Relaxed structures from a DFT study of the aqueous oxidation of the Si-H bond of SiH(SiH3)2-H (a cluster model of silicon) by H2O2 with H3O⁺; 3 further explicit waters, its parts already together, one-step oxidation

They can include metastable forms and fragments. Learned potentials proposed many of the starting structures.

The reactants' complex (19 H, 6 O and 3 Si atoms, charge +1, singlet), relaxed in B3LYP-D4 in a continuum of water:
28
pbc="F F F"
Si -1.878 0.707 -1.728
Si -0.796 1.938 -0.047
Si -2.043 1.89 1.941
H -0.613 3.345 -0.499
O -0.247 -2.007 2.384
O -1.102 -2.083 1.234
O 0.186 -2.488 -1.174
O 1.968 -0.527 1.671
O 2.26 -1.075 -0.874
O 2.187 0.946 -2.481
H -0.973 0.481 -2.888
H -2.318 -0.611 -1.204
H -3.077 1.448 -2.202
H 0.549 1.364 0.211
H -1.334 2.579 3.052
H -2.271 0.474 2.341
H -3.368 2.534 1.747
H 0.52 -1.461 2.071
H -1.697 -1.316 1.339
H 1.422 -1.669 -1.042
H 0.391 -3.435 -1.229
H -0.305 -2.37 -0.327
H 2.72 -0.8 2.223
H 1.832 0.416 1.868
H 2.207 -0.788 0.092
H 2.209 -0.252 -1.478
H 2.219 1.802 -2.025
H 1.352 0.96 -2.977

The products' complex (19 H, 6 O and 3 Si atoms, charge +1, singlet), relaxed in B3LYP-D4 in a continuum of water:
28
pbc="F F F"
Si -2.755 0.727 -1.266
Si -0.553 1.015 -2.051
Si 0.296 3.08 -1.303
H 1.043 -0.065 -0.798
O -0.783 -2.508 -0.618
O 0.416 -0.256 -1.547
O -0.087 -2.204 1.804
O -0.331 0.394 2.182
O 2.472 -2.164 1.696
O 1.945 0.295 0.6
H -3.601 1.865 -1.715
H -3.363 -0.538 -1.758
H -2.76 0.7 0.223
H -0.563 0.993 -3.539
H 1.73 3.239 -1.664
H -0.482 4.18 -1.934
H 0.165 3.195 0.173
H -0.412 -3.312 -1.016
H -0.322 -1.749 -1.059
H -0.397 -2.371 0.825
H 0.94 -2.286 1.79
H -0.268 -1.231 1.998
H -1.106 0.795 1.753
H -0.354 0.704 3.102
H 2.851 -2.793 1.062
H 2.504 -1.283 1.249
H 1.229 0.524 1.234
H 2.547 1.055 0.578
